Relaxed point defects in ZnLiAlAs2 (P-4m2)

Each is one defect in a periodic cell, named by the atoms that it adds and removes. Nearby atoms may have rearranged, and its site needn't be the most stable one. Unless it was free, the lattice is the bulk crystal's, which may come from another functional.

One interstitial H atom (Al10As20HLi10Zn10, charge +1), loosely relaxed in r2SCAN:
51
Lattice="4.0481 8.0963 -5.8941 4.0481 8.0963 5.8941 8.0963 -4.0481 -5.8941" pbc="T T T"
As 12.152 5.854 -10.076
Al 10.127 2.052 -8.838
Al 10.028 6.037 -8.738
As 10.125 8.089 -7.38
As 10.115 4.026 -7.347
Zn 8.096 0.312 -6.244
Li 10.178 2.031 -5.855
Zn 8.083 4.05 -5.872
Li 6.087 6.077 -5.875
Li 10.126 6.067 -5.854
Zn 8.108 8.087 -5.867
Zn 12.145 8.09 -5.871
Li 10.131 10.112 -5.88
Li 14.16 10.12 -5.875
H 8.101 -0.725 -4.606
As 8.091 2.015 -4.387
As 4.056 6.131 -4.373
As 8.091 6.066 -4.365
As 12.143 6.077 -4.358
As 8.105 10.114 -4.373
As 12.147 10.115 -4.362
Al 6.062 2.011 -2.93
Al 10.126 2.004 -2.94
Al 6.078 6.07 -2.922
Al 10.113 6.062 -2.944
Al 10.121 10.146 -2.939
Al 6.18 10.084 -2.843
As 2.058 0.008 -1.504
As 6.077 4.037 -1.496
As 10.09 4.042 -1.512
As 2.097 4.056 -1.521
As 10.048 8.098 -1.514
As 6.072 12.142 -1.485
As 10.119 12.151 -1.488
As 6.096 8.069 -1.447
Li 2.016 2.023 0.027
Zn 8.087 4.039 0.024
Zn 4.079 4.051 0.048
Li 6.081 6.045 0.027
Li 10.136 6.057 0.027
Zn 4.059 8.1 0.04
Li 6.069 10.123 0.037
Li 10.059 10.148 0.023
Zn 8.094 12.178 0.022
Zn 8.086 8.104 0.089
As 4.062 6.073 1.54
As 8.098 6.058 1.536
As 8.091 10.15 1.539
Al 6.073 6.069 2.972
Al 6.067 10.116 2.954
Zn 4.05 8.058 5.77

One interstitial H atom (Al10As20HLi10Zn10, charge -1), loosely relaxed in r2SCAN:
51
Lattice="4.0481 8.0963 -5.8941 4.0481 8.0963 5.8941 8.0963 -4.0481 -5.8941" pbc="T T T"
Al 10.118 2.023 -8.866
Al 10.134 6.068 -8.846
As 10.11 0.003 -7.403
As 10.158 4.041 -7.396
As 10.145 8.112 -7.445
Zn 12.179 8.101 -5.956
Li 14.152 10.06 -5.962
Zn 8.079 0.007 -5.902
Li 10.137 2.014 -5.892
Zn 8.121 4.041 -5.905
Li 6.079 6.09 -5.88
Li 10.161 6.102 -5.917
Zn 8.159 8.101 -5.91
Zn 12.114 4.05 -5.766
As 8.056 -2.024 -4.421
As 8.1 2.024 -4.404
As 3.997 6.056 -4.426
As 8.15 6.063 -4.422
As 12.146 6.111 -4.357
As 8.151 10.129 -4.423
As 12.148 10.117 -4.408
H 6.078 8.131 -3.949
Al 6.072 6.53 -3.113
Al 6.078 9.681 -3.097
Al 10.114 6.074 -2.953
Al 10.129 10.118 -2.97
Al 10.108 1.961 -2.946
Al 6.089 2.088 -2.945
As 6.079 4.148 -1.612
As 6.074 12.041 -1.613
As 2.03 -0.002 -1.508
As 10.103 4.029 -1.55
As 10.092 8.098 -1.499
As 10.14 12.138 -1.511
As 6.075 8.096 -1.244
Li 6.096 2.079 -0.066
Zn 8.065 4.04 -0.065
Zn 4.087 4.051 -0.067
Zn 8.066 12.138 -0.068
Li 2.026 1.995 0.017
Zn 12.089 4.037 -0.019
Li 6.073 5.989 0.01
Li 10.092 6.036 -0.021
Li 10.113 10.125 0.003
Li 6.079 10.199 0.015
Zn 8.13 8.095 0.127
As 4.044 6.037 1.53
As 8.104 6.031 1.533
As 8.108 10.153 1.531
Al 6.071 6.071 2.955
Al 6.08 10.12 2.957
